Relaxed structures: Pnma Ir2Si(010) on Fd-3m Bi2Ir2O7(110)

2 cells of Ir2Si(010) on 1 of Bi2Ir2O7(110), with [001] along [1-10]; the film is strained by −2.1% and −4.7% in the plane and +3.6% along its normal. The learned potential PET-MAD placed the film on the substrate, for up to three pairs of terminations. DFT then relaxed up to 6 Å on each side of the interface, with the rest of the substrate held and the rest of the film rigid, and the same atoms of each slab alone.

The interface (16 Bi, 64 Ir, 56 O and 24 Si atoms), relaxed in r2SCAN+rVV10:
160
Lattice="7.2885 0 0 0 10.3076 0 0 0 40.32" pbc="T T F"
O 5.878 10.257 7.349
O 2.227 2.629 7.353
O 5.201 2.756 7.396
O 1.554 10.128 7.386
Bi 7.08 4.159 7.538
Bi 3.437 8.719 7.531
Ir 3.624 3.893 7.804
Ir 7.268 8.993 7.803
O 2.169 5.125 8.044
O 5.097 5.181 8.033
O 1.457 7.708 8.039
O 5.812 7.761 8.045
Bi 1.85 1.308 9.021
Bi 5.494 1.264 9.024
O 0.011 2.746 9.106
O 3.658 10.131 9.096
O 7.254 5.571 9.382
O 3.611 7.312 9.38
O 3.665 2.999 9.478
Ir 1.809 6.406 9.464
Ir 5.452 6.48 9.462
O 0.026 9.885 9.478
O 2.13 5.119 10.947
O 5.127 5.16 10.932
O 1.487 7.728 10.932
O 5.773 7.764 10.948
Bi 0 3.756 11.233
Bi 3.642 9.128 11.233
Ir 3.646 3.856 11.274
Ir 0 9.029 11.274
O 2.125 2.609 11.628
O 5.173 2.628 11.641
O 1.527 10.258 11.64
O 5.768 10.278 11.623
O 3.644 0.453 13.062
Ir 1.822 1.288 13.062
Ir 5.466 1.288 13.062
O 0 2.124 13.062
O 3.644 4.701 13.062
O 0 5.154 13.062
Bi 1.822 6.442 13.062
Bi 5.466 6.442 13.062
O 3.644 7.731 13.062
O 0 8.184 13.062
O 1.502 0 14.564
O 5.787 0 14.564
O 2.143 2.577 14.564
O 5.146 2.577 14.564
Bi 0 3.865 14.884
Ir 3.644 3.865 14.884
Ir 0 9.019 14.884
Bi 3.644 9.019 14.884
O 2.143 5.154 15.204
O 5.146 5.154 15.204
O 1.502 7.731 15.204
O 5.787 7.731 15.204
O 3.645 7.253 16.637
O 3.626 3.016 16.683
O 0.014 5.615 16.716
Ir 5.455 6.434 16.659
Ir 1.824 6.455 16.682
O 0.001 9.88 16.693
Bi 5.481 1.366 16.79
O 3.713 10.296 16.803
Bi 1.816 1.284 16.859
O 0.066 2.746 16.942
O 5.158 5.075 18.046
O 1.431 7.744 18.113
O 5.767 7.745 18.103
O 2.195 5.134 18.159
Ir 3.696 3.826 18.48
Ir 7.261 9.023 18.464
Bi 3.799 9.057 18.631
Bi 0.277 3.977 18.697
O 1.395 0.047 18.84
O 5.196 2.543 18.788
O 2.102 2.641 18.852
O 5.77 10.28 18.851
O 3.608 0.622 19.855
Bi 5.479 6.202 20.164
O 3.93 4.51 20.325
O 7.165 8.092 20.268
Ir 5.34 1.323 20.431
Bi 2.171 6.798 20.404
O 7.256 2.159 20.541
Ir 1.878 1.168 20.552
O 4.34 8.049 20.634
O 0.782 5.146 21.118
Si 6.806 8.307 21.89
Ir 4.675 3.514 22.092
Si 6.787 2.454 22.192
Si 1.545 10.153 22.394
Ir 3.811 0.952 22.543
Ir 6.584 5.976 22.636
Si 1.539 4.957 22.652
Ir 4.3 8.582 22.653
Ir 6.369 0.119 22.755
Ir 1.853 2.675 22.754
Ir 3.671 5.967 22.856
Ir 1.666 7.843 22.852
Si 5.171 4.627 24.276
Ir 5.298 2.075 24.505
Ir 0.086 3.791 24.515
Ir 2.8 9.691 24.643
Ir 0.681 1.163 24.677
Si 2.93 1.976 24.732
Si 5.186 9.805 24.697
Ir 5.381 7.01 24.76
Si 3.044 7.27 24.805
Ir 0.102 8.878 24.796
Ir 2.811 4.339 24.863
Ir 0.83 6.314 24.861
Si 6.613 2.569 26.635
Ir 3.782 0.906 26.734
Ir 6.476 5.263 26.741
Si 1.548 10.305 26.733
Ir 6.457 0.19 26.789
Ir 1.696 2.711 26.815
Ir 4.44 3.468 26.798
Si 1.577 5.096 26.796
Ir 3.793 6.034 26.797
Si 6.644 7.653 26.759
Ir 1.75 7.936 26.836
Ir 4.436 8.631 26.776
Ir 0.785 1.142 28.85
Ir 5.391 1.855 28.827
Si 2.994 2.036 28.823
Ir 0.125 3.719 28.845
Ir 2.807 4.432 28.829
Si 5.205 4.613 28.82
Ir 0.785 6.296 28.85
Ir 5.391 7.009 28.827
Si 2.994 7.19 28.823
Ir 0.125 8.873 28.845
Ir 2.807 9.585 28.829
Si 5.205 9.767 28.82
Ir 6.43 0.162 30.845
Ir 1.768 2.739 30.846
Ir 6.43 5.316 30.845
Ir 1.768 7.893 30.846
Ir 3.786 0.895 30.874
Si 6.62 2.551 30.934
Ir 4.413 3.472 30.872
Si 1.578 5.128 30.932
Ir 3.786 6.049 30.874
Si 6.62 7.705 30.934
Ir 4.413 8.626 30.872
Si 1.578 10.282 30.932
Ir 0.786 1.089 32.896
Ir 5.339 1.849 32.907
Ir 0.128 3.664 32.898
Ir 2.86 4.433 32.906
Ir 0.786 6.242 32.896
Ir 5.339 7.003 32.907
Ir 0.128 8.818 32.898
Ir 2.86 9.586 32.906
Si 2.908 2.038 32.999
Si 5.293 4.608 33.002
Si 2.908 7.192 32.999
Si 5.293 9.762 33.002

The slab of Fd-3m Bi2Ir2O7(110) alone (16 Bi, 16 Ir and 56 O atoms), relaxed in r2SCAN+rVV10:
88
Lattice="7.2885 0 0 0 10.3076 0 0 0 26.88" pbc="T T F"
O 5.878 10.257 6.548
O 2.227 2.629 6.552
O 5.201 2.756 6.595
O 1.554 10.128 6.585
Bi 7.08 4.159 6.737
Bi 3.437 8.719 6.73
Ir 3.624 3.893 7.003
Ir 7.268 8.993 7.002
O 2.169 5.125 7.244
O 5.097 5.181 7.232
O 1.457 7.708 7.239
O 5.812 7.761 7.244
Bi 1.85 1.308 8.22
Bi 5.494 1.264 8.223
O 0.011 2.746 8.305
O 3.658 10.131 8.296
O 7.254 5.571 8.582
O 3.611 7.312 8.579
O 3.665 2.999 8.678
Ir 1.809 6.406 8.663
Ir 5.452 6.48 8.662
O 0.026 9.885 8.678
O 2.13 5.119 10.147
O 5.127 5.16 10.132
O 1.487 7.728 10.131
O 5.773 7.764 10.147
Bi 0 3.756 10.432
Bi 3.642 9.128 10.432
Ir 3.646 3.856 10.473
Ir 0 9.029 10.473
O 2.125 2.609 10.827
O 5.173 2.628 10.84
O 1.527 10.258 10.839
O 5.768 10.278 10.822
O 3.644 0.453 12.261
Ir 1.822 1.288 12.261
Ir 5.466 1.288 12.261
O 0 2.124 12.261
O 3.644 4.701 12.261
O 0 5.154 12.261
Bi 1.822 6.442 12.261
Bi 5.466 6.442 12.261
O 3.644 7.731 12.261
O 0 8.184 12.261
O 1.502 0 13.763
O 5.787 0 13.763
O 2.143 2.577 13.763
O 5.146 2.577 13.763
Bi 0 3.865 14.083
Ir 3.644 3.865 14.083
Ir 0 9.019 14.083
Bi 3.644 9.019 14.083
O 2.143 5.154 14.404
O 5.146 5.154 14.404
O 1.502 7.731 14.404
O 5.787 7.731 14.404
Bi 1.721 1.223 15.774
Bi 5.369 1.348 15.811
Ir 1.833 6.442 15.838
O 7.205 2.624 15.922
O 0.004 5.642 15.858
Ir 5.478 6.441 15.888
O 3.663 7.239 15.86
O 3.549 10.257 15.926
O 3.733 3.057 16.004
O 0.029 9.841 15.996
O 2.095 5.13 17.23
O 1.588 7.74 17.252
O 5.184 5.258 17.437
O 5.797 7.625 17.431
Bi 0.106 4.063 17.839
Ir 3.63 4.107 17.835
Ir 0.061 8.784 17.83
Bi 3.566 8.816 17.852
O 2.173 3.073 18.509
O 1.527 9.812 18.517
O 5.076 3.086 18.609
O 5.913 9.819 18.581
Ir 1.848 1.292 18.848
Ir 5.49 1.294 18.83
O 3.673 0.706 18.882
O 0.018 1.878 18.879
O 3.487 5.15 19.502
Bi 5.522 6.451 19.533
O 0.178 7.749 19.508
O 0.125 5.122 19.677
O 3.497 7.794 19.703
Bi 1.857 6.448 20.264

The strained slab of Pnma Ir2Si(010) alone (48 Ir and 24 Si atoms), relaxed in r2SCAN+rVV10:
72
Lattice="7.2885 0 0 0 10.3076 0 0 0 24" pbc="T T F"
Si 1.681 5.198 6.749
Si 1.679 0.041 6.75
Si 6.533 2.616 6.75
Si 6.528 7.775 6.75
Ir 6.534 0.247 6.908
Ir 3.775 1.033 6.88
Ir 1.676 2.83 6.908
Ir 4.438 3.61 6.88
Ir 6.538 5.406 6.908
Ir 3.778 6.186 6.88
Ir 1.673 7.978 6.908
Ir 4.431 8.763 6.881
Ir 0.793 1.159 8.929
Ir 5.4 1.887 8.938
Si 2.991 2.095 8.862
Ir 0.13 3.736 8.931
Ir 2.812 4.464 8.938
Si 5.221 4.672 8.862
Ir 0.793 6.312 8.932
Ir 5.4 7.041 8.939
Si 2.99 7.248 8.862
Ir 0.13 8.889 8.931
Ir 2.81 9.617 8.939
Si 5.22 9.825 8.863
Si 1.56 0 10.965
Ir 6.473 0.207 10.976
Ir 3.753 0.92 10.953
Si 6.651 2.577 10.963
Ir 1.738 2.783 10.977
Ir 4.458 3.497 10.952
Si 1.56 5.153 10.965
Ir 6.473 5.361 10.976
Ir 3.753 6.074 10.953
Si 6.651 7.73 10.964
Ir 1.738 7.937 10.977
Ir 4.458 8.651 10.952
Ir 0.791 1.175 13.041
Ir 5.398 1.888 13.019
Si 3.001 2.069 13.014
Ir 0.132 3.752 13.037
Ir 2.813 4.465 13.021
Si 5.212 4.646 13.011
Ir 0.791 6.329 13.041
Ir 5.398 7.042 13.019
Si 3.001 7.223 13.014
Ir 0.132 8.906 13.037
Ir 2.813 9.618 13.021
Si 5.212 9.799 13.011
Ir 6.437 0.195 15.037
Ir 1.775 2.772 15.037
Ir 6.437 5.348 15.037
Ir 1.775 7.926 15.037
Si 1.584 0.007 15.124
Ir 3.792 0.928 15.065
Si 6.626 2.584 15.125
Ir 4.419 3.505 15.063
Si 1.584 5.161 15.124
Ir 3.792 6.082 15.065
Si 6.626 7.738 15.125
Ir 4.419 8.659 15.063
Ir 0.792 1.121 17.087
Ir 5.346 1.882 17.098
Ir 0.134 3.697 17.09
Ir 2.866 4.465 17.098
Ir 0.792 6.275 17.087
Ir 5.346 7.036 17.098
Ir 0.134 8.851 17.09
Ir 2.866 9.619 17.098
Si 2.915 2.071 17.19
Si 5.299 4.641 17.193
Si 2.915 7.224 17.19
Si 5.299 9.794 17.193

The interface (16 Bi, 64 Ir, 56 O and 24 Si atoms), relaxed in r2SCAN+rVV10:
160
Lattice="7.2885 0 0 0 10.3076 0 0 0 40.32" pbc="T T F"
O 7.277 5.101 7.334
O 3.632 7.782 7.337
O 7.285 2.042 7.544
O 3.651 4.797 7.508
Bi 5.446 6.43 7.537
Bi 1.801 6.456 7.539
O 0.009 8.087 7.509
O 3.641 0.53 7.556
Ir 1.819 1.287 7.642
Ir 5.463 1.289 7.642
O 2.109 2.672 8.963
O 5.18 2.675 8.96
O 1.535 10.215 8.967
O 5.755 10.211 8.958
Bi 7.288 3.892 9.111
Bi 3.645 8.991 9.112
Ir 3.645 3.919 9.235
Ir 0.002 8.968 9.236
O 2.143 5.205 9.574
O 5.143 5.207 9.575
O 1.502 7.682 9.577
O 5.788 7.678 9.574
O 7.286 2.594 11.091
O 3.643 3.046 11.106
O 7.287 5.637 11.118
Ir 1.823 6.441 11.12
Ir 5.466 6.444 11.12
O 3.643 7.247 11.118
O 0.001 9.836 11.106
O 3.643 10.289 11.09
Bi 1.82 1.288 11.21
Bi 5.464 1.288 11.21
O 2.143 5.154 12.613
O 5.146 5.154 12.613
O 1.502 7.731 12.613
O 5.787 7.731 12.613
Bi 0 3.865 12.934
Ir 3.644 3.865 12.934
Ir 0 9.019 12.934
Bi 3.644 9.019 12.934
O 1.502 0 13.254
O 5.787 0 13.254
O 2.143 2.577 13.254
O 5.146 2.577 13.254
O 3.644 0.453 14.756
Ir 1.822 1.288 14.756
Ir 5.466 1.288 14.756
O 0 2.124 14.756
O 3.644 4.701 14.756
O 0 5.154 14.756
Bi 1.822 6.442 14.756
Bi 5.466 6.442 14.756
O 3.644 7.731 14.756
O 0 8.184 14.756
O 1.5 0.021 16.266
O 5.795 0.02 16.28
O 2.144 2.539 16.286
O 5.141 2.572 16.255
Ir 3.634 3.86 16.544
Ir 0.005 9.017 16.549
Bi 7.237 3.731 16.555
Bi 3.647 9.134 16.577
O 2.113 5.116 16.803
O 5.146 5.156 16.802
O 1.528 7.741 16.815
O 5.778 7.762 16.852
Ir 1.823 6.411 18.25
O 7.282 5.579 18.286
Ir 5.464 6.401 18.276
O 3.647 7.241 18.308
O 3.574 3.051 18.413
O 7.274 9.806 18.414
Bi 1.948 1.456 18.603
O 0.05 2.661 18.592
Bi 5.585 1.149 18.734
O 3.726 10.127 18.669
O 2.086 5.109 19.666
O 5.19 5.069 19.657
O 1.57 7.716 19.684
O 5.838 7.601 19.919
Ir 3.606 4.008 20.244
Bi 7.274 4.265 20.18
Bi 3.498 8.581 20.198
Ir 0.1 8.93 20.255
O 5.055 2.683 20.58
O 2.04 2.775 20.613
O 1.623 10.182 20.606
O 5.989 10.299 20.655
Si 6.1 7.297 21.618
Si 1.656 10.152 22.323
Ir 4.669 3.048 22.533
Ir 6.682 5.315 22.64
Ir 3.855 5.622 22.581
Ir 1.761 2.422 22.655
Ir 1.206 7.696 22.652
Ir 4.276 8.207 22.737
Ir 6.466 9.9 22.687
Ir 3.859 0.537 22.797
Si 6.763 1.95 22.835
Si 1.682 4.913 22.793
Si 5.281 4.33 24.541
Si 2.971 6.901 24.516
Ir 0.786 0.8 24.679
Si 2.994 1.687 24.673
Ir 0.171 3.437 24.698
Ir 2.928 4.036 24.715
Ir 5.346 6.662 24.719
Si 5.155 9.478 24.703
Ir 0.816 6.021 24.823
Ir 0.065 8.565 24.832
Ir 2.739 9.233 24.757
Ir 5.413 1.579 24.857
Ir 3.728 0.564 26.766
Si 6.655 2.259 26.796
Ir 1.732 2.428 26.778
Ir 4.447 3.151 26.828
Si 1.596 4.793 26.775
Ir 6.485 4.987 26.775
Ir 3.772 5.721 26.753
Si 6.617 7.361 26.792
Ir 1.727 7.576 26.823
Ir 4.426 8.295 26.764
Si 1.528 9.931 26.79
Ir 6.467 10.188 26.84
Ir 5.393 1.54 28.843
Si 2.995 1.72 28.838
Ir 2.808 4.116 28.844
Si 5.207 4.297 28.835
Ir 5.393 6.693 28.843
Si 2.995 6.874 28.838
Ir 2.808 9.27 28.844
Si 5.207 9.451 28.835
Ir 0.786 0.827 28.865
Ir 0.127 3.403 28.86
Ir 0.786 5.98 28.865
Ir 0.127 8.557 28.86
Ir 3.787 0.579 30.889
Si 6.621 2.235 30.949
Ir 1.77 2.424 30.861
Ir 4.414 3.156 30.887
Si 1.579 4.812 30.947
Ir 6.432 5 30.861
Ir 3.787 5.733 30.889
Si 6.621 7.389 30.949
Ir 1.77 7.577 30.861
Ir 4.414 8.31 30.887
Si 1.579 9.966 30.947
Ir 6.432 10.153 30.861
Ir 0.787 0.773 32.911
Ir 5.341 1.534 32.922
Ir 0.129 3.349 32.914
Ir 2.861 4.117 32.922
Ir 0.787 5.927 32.911
Ir 5.341 6.688 32.922
Ir 0.129 8.502 32.914
Ir 2.861 9.271 32.922
Si 2.91 1.722 33.014
Si 5.294 4.292 33.017
Si 2.91 6.876 33.014
Si 5.294 9.446 33.017

The slab of Fd-3m Bi2Ir2O7(110) alone (16 Bi, 16 Ir and 56 O atoms), relaxed in r2SCAN+rVV10:
88
Lattice="7.2885 0 0 0 10.3076 0 0 0 26.88" pbc="T T F"
O 7.277 5.101 6.867
O 3.632 7.782 6.87
O 3.651 4.797 7.041
O 0.009 8.087 7.042
O 3.641 0.53 7.089
O 7.285 2.042 7.077
Bi 5.446 6.43 7.07
Bi 1.801 6.456 7.072
Ir 1.819 1.287 7.175
Ir 5.463 1.289 7.175
O 2.109 2.672 8.496
O 5.18 2.675 8.493
O 1.535 10.215 8.501
O 5.755 10.211 8.491
Bi 7.288 3.892 8.645
Bi 3.645 8.991 8.645
Ir 3.645 3.919 8.769
Ir 0.002 8.968 8.769
O 2.143 5.205 9.107
O 5.143 5.207 9.108
O 1.502 7.682 9.11
O 5.788 7.678 9.107
O 7.286 2.594 10.624
O 3.643 3.046 10.639
O 0.001 9.836 10.639
O 3.643 10.289 10.624
Bi 1.82 1.288 10.743
Bi 5.464 1.288 10.743
O 7.287 5.637 10.651
Ir 1.823 6.441 10.653
Ir 5.466 6.444 10.653
O 3.643 7.247 10.651
O 2.143 5.154 12.146
O 5.146 5.154 12.146
O 1.502 7.731 12.146
O 5.787 7.731 12.146
Bi 0 3.865 12.467
Ir 3.644 3.865 12.467
Ir 0 9.019 12.467
Bi 3.644 9.019 12.467
O 1.502 0 12.787
O 5.787 0 12.787
O 2.143 2.577 12.787
O 5.146 2.577 12.787
O 3.644 0.453 14.289
Ir 1.822 1.288 14.289
Ir 5.466 1.288 14.289
O 0 2.124 14.289
O 3.644 4.701 14.289
O 0 5.154 14.289
Bi 1.822 6.442 14.289
Bi 5.466 6.442 14.289
O 3.644 7.731 14.289
O 0 8.184 14.289
O 2.125 2.608 15.724
O 5.157 2.589 15.739
O 1.512 10.295 15.739
O 5.769 10.277 15.724
Ir 3.645 3.846 16.065
Bi 7.288 3.757 16.131
Ir 0.001 9.039 16.065
Bi 3.644 9.128 16.131
O 5.163 5.115 16.392
O 2.161 5.156 16.407
O 5.806 7.728 16.406
O 1.519 7.77 16.391
O 3.623 2.985 17.847
O 7.269 9.899 17.847
O 0.033 5.578 17.95
Ir 5.478 6.405 17.876
Ir 1.834 6.481 17.875
O 3.678 7.307 17.949
O 7.254 2.754 18.238
O 3.61 10.132 18.237
Bi 1.787 1.271 18.377
Bi 5.431 1.306 18.377
O 5.136 5.126 19.299
O 2.188 5.203 19.313
O 5.832 7.685 19.312
O 1.495 7.763 19.296
Ir 3.659 3.915 19.498
Ir 0.014 8.971 19.497
Bi 0.21 4.175 19.815
Bi 3.85 8.711 19.815
O 5.019 2.607 19.998
O 2.086 2.766 19.957
O 5.731 10.121 19.956
O 1.377 10.278 19.998

The interface (16 Bi, 64 Ir, 56 O and 24 Si atoms), relaxed in r2SCAN+rVV10:
160
Lattice="7.2885 0 0 0 10.3076 0 0 0 40.32" pbc="T T F"
O 5.072 2.488 6.512
O 2.067 2.638 6.527
Bi 0.242 4.015 6.617
Ir 3.664 3.769 6.856
O 2.196 5.115 7.076
O 5.062 5.089 7.057
O 7.258 2.721 8.25
O 3.609 10.265 8.23
Bi 5.41 1.253 8.364
O 0.013 5.524 8.38
Bi 1.778 1.173 8.454
Ir 5.405 6.299 8.523
O 0.009 9.94 8.496
O 3.628 2.97 8.582
Ir 1.876 6.347 8.571
O 3.65 7.158 8.572
O 5.79 7.728 9.927
O 1.521 7.762 9.949
O 2.11 5.131 10.048
O 5.172 5.128 10.04
Bi 3.677 8.987 10.085
Bi 7.274 3.722 10.319
Ir 3.641 3.873 10.329
Ir 0.001 9.054 10.266
O 2.132 2.557 10.632
O 5.149 2.557 10.627
O 1.502 10.304 10.634
O 5.78 10.273 10.657
Ir 1.834 1.274 12.133
Ir 5.456 1.268 12.129
O 7.287 2.09 12.113
O 0 5.119 12.063
O 3.645 7.772 12.056
O 7.285 8.19 12.114
O 3.642 0.457 12.153
O 3.646 4.722 12.151
Bi 1.819 6.479 12.168
Bi 5.48 6.49 12.158
O 1.502 0 13.63
O 5.787 0 13.63
O 2.143 2.577 13.63
O 5.146 2.577 13.63
Bi 0 3.865 13.95
Ir 3.644 3.865 13.95
Ir 0 9.019 13.95
Bi 3.644 9.019 13.95
O 2.143 5.154 14.271
O 5.146 5.154 14.271
O 1.502 7.731 14.271
O 5.787 7.731 14.271
Bi 1.84 1.314 15.737
Bi 5.463 1.305 15.705
O 7.284 5.616 15.731
O 7.281 9.854 15.75
O 0.004 2.58 15.781
O 3.632 3.022 15.762
Ir 1.808 6.416 15.768
Ir 5.476 6.429 15.772
O 3.64 7.231 15.777
O 3.648 10.272 15.81
O 2.132 5.119 17.248
O 5.146 5.163 17.272
O 1.482 7.676 17.311
O 5.797 7.692 17.302
Ir 3.655 3.866 17.584
Bi 3.638 8.894 17.614
Ir 7.287 9.034 17.592
Bi 0.023 3.781 17.785
O 5.767 10.304 17.813
O 2.149 2.546 17.913
O 5.178 2.602 17.892
O 1.53 10.28 17.876
Ir 5.551 1.214 19.291
O 3.688 0.407 19.353
Ir 1.815 1.196 19.368
O 0.036 2.038 19.352
O 3.674 4.751 19.365
Bi 5.365 6.25 19.416
Bi 1.769 6.349 19.384
O 0.042 8.231 19.38
O 7.219 5.078 19.546
O 3.561 7.859 19.603
O 5.854 0.031 20.777
O 1.588 10.22 20.925
Ir 7.256 8.988 21.223
Bi 3.812 9.339 21.221
O 1.256 7.431 21.406
O 5.701 7.773 21.434
Si 1.307 7.131 23.025
Ir 1.243 0.061 23.248
Si 1.376 2.37 23.385
Si 6.177 4.842 23.412
Ir 6.169 7.578 23.399
Ir 3.526 3.204 23.519
Ir 4.041 5.79 23.518
Si 6.229 10.043 23.529
Ir 4.097 0.618 23.584
Ir 6.235 2.449 23.572
Ir 1.36 4.872 23.552
Ir 3.2 8.306 23.652
Ir 0.527 8.54 25.377
Si 4.913 1.748 25.532
Si 2.681 4.295 25.525
Ir 7.093 5.995 25.485
Si 4.881 6.909 25.459
Si 2.702 9.579 25.521
Ir 7.126 0.809 25.583
Ir 2.481 1.593 25.566
Ir 0.457 3.39 25.631
Ir 5.095 4.119 25.592
Ir 2.492 6.634 25.649
Ir 5.113 9.245 25.618
Ir 4.128 0.566 27.586
Si 1.238 2.213 27.627
Ir 6.145 2.419 27.63
Ir 3.434 3.152 27.608
Si 6.338 4.814 27.587
Ir 1.395 5.021 27.638
Ir 4.149 5.727 27.597
Si 1.248 7.412 27.57
Ir 6.195 7.58 27.593
Ir 3.449 8.287 27.603
Si 6.336 9.957 27.605
Ir 1.428 10.134 27.585
Si 4.898 1.718 29.649
Si 4.898 6.872 29.649
Ir 7.107 0.825 29.675
Ir 2.5 1.537 29.659
Ir 0.478 3.402 29.679
Ir 5.085 4.115 29.657
Si 2.687 4.295 29.652
Ir 7.107 5.979 29.675
Ir 2.5 6.691 29.659
Ir 0.478 8.556 29.679
Ir 5.085 9.268 29.657
Si 2.687 9.449 29.652
Ir 4.106 0.578 31.702
Ir 6.124 2.421 31.675
Ir 3.479 3.155 31.703
Ir 1.461 4.999 31.675
Ir 4.106 5.732 31.702
Ir 6.124 7.575 31.675
Ir 3.479 8.308 31.703
Ir 1.461 10.153 31.675
Si 1.271 2.234 31.762
Si 6.313 4.811 31.763
Si 1.271 7.388 31.762
Si 6.313 9.964 31.763
Ir 7.11 0.77 33.728
Ir 2.553 1.538 33.736
Ir 0.479 3.348 33.725
Ir 5.033 4.109 33.736
Ir 7.11 5.924 33.728
Ir 2.553 6.692 33.736
Ir 0.479 8.502 33.725
Ir 5.033 9.263 33.736
Si 4.986 1.714 33.831
Si 2.602 4.297 33.828
Si 4.986 6.867 33.831
Si 2.602 9.451 33.828

The slab of Fd-3m Bi2Ir2O7(110) alone (16 Bi, 16 Ir and 56 O atoms), relaxed in r2SCAN+rVV10:
88
Lattice="7.2885 0 0 0 10.3076 0 0 0 28" pbc="T T F"
O 5.072 2.488 6.558
O 2.067 2.638 6.573
Bi 0.242 4.015 6.663
Ir 3.664 3.769 6.902
O 2.196 5.115 7.122
O 5.062 5.089 7.103
O 7.258 2.721 8.296
O 3.609 10.265 8.276
Bi 5.41 1.253 8.409
O 0.013 5.524 8.426
Bi 1.778 1.173 8.5
O 0.009 9.94 8.542
O 3.628 2.97 8.628
Ir 1.876 6.347 8.617
Ir 5.405 6.299 8.569
O 3.65 7.158 8.618
O 5.79 7.728 9.973
O 1.521 7.762 9.995
O 2.11 5.131 10.094
O 5.172 5.128 10.086
Bi 3.677 8.987 10.131
Ir 0.001 9.054 10.312
Bi 7.274 3.722 10.365
Ir 3.641 3.873 10.375
O 2.132 2.557 10.678
O 5.149 2.557 10.673
O 1.502 10.304 10.68
O 5.78 10.273 10.703
O 0 5.119 12.109
O 3.645 7.772 12.102
O 3.642 0.457 12.199
Ir 1.834 1.274 12.179
Ir 5.456 1.268 12.175
O 7.287 2.09 12.159
O 3.646 4.722 12.197
Bi 1.819 6.479 12.214
Bi 5.48 6.49 12.204
O 7.285 8.19 12.16
O 1.502 0 13.676
O 5.787 0 13.676
O 2.143 2.577 13.676
O 5.146 2.577 13.676
Bi 0 3.865 13.996
Ir 3.644 3.865 13.996
Ir 0 9.019 13.996
Bi 3.644 9.019 13.996
O 2.143 5.154 14.317
O 5.146 5.154 14.317
O 1.502 7.731 14.317
O 5.787 7.731 14.317
Bi 1.845 1.337 15.788
Bi 5.462 1.328 15.775
O 3.638 3.029 15.825
O 7.286 5.602 15.799
Ir 1.814 6.411 15.816
Ir 5.474 6.42 15.811
O 3.643 7.226 15.807
O 7.28 9.87 15.796
O 0.005 2.609 15.861
O 3.647 10.275 15.863
O 2.131 5.094 17.269
O 5.158 5.145 17.304
O 1.495 7.688 17.32
O 5.782 7.692 17.314
Bi 3.626 8.9 17.633
Ir 7.282 9.008 17.599
Ir 3.652 3.885 17.652
Bi 0.045 3.808 17.849
O 5.164 2.587 17.949
O 1.542 10.258 17.88
O 5.74 10.271 17.866
O 2.167 2.541 17.981
Ir 5.521 1.182 19.347
O 7.278 8.081 19.335
Ir 1.763 1.133 19.399
O 0.012 1.994 19.387
O 3.671 4.746 19.427
O 3.663 0.327 19.483
Bi 5.413 6.308 19.475
Bi 1.761 6.404 19.583
O 7.243 5.113 19.659
O 3.597 7.868 19.658
O 1.408 10.232 20.846
O 5.854 10.267 20.837
Ir 0.022 8.902 21.054
Bi 3.917 9.156 21.289
O 1.416 7.588 21.42
O 5.694 7.772 21.407
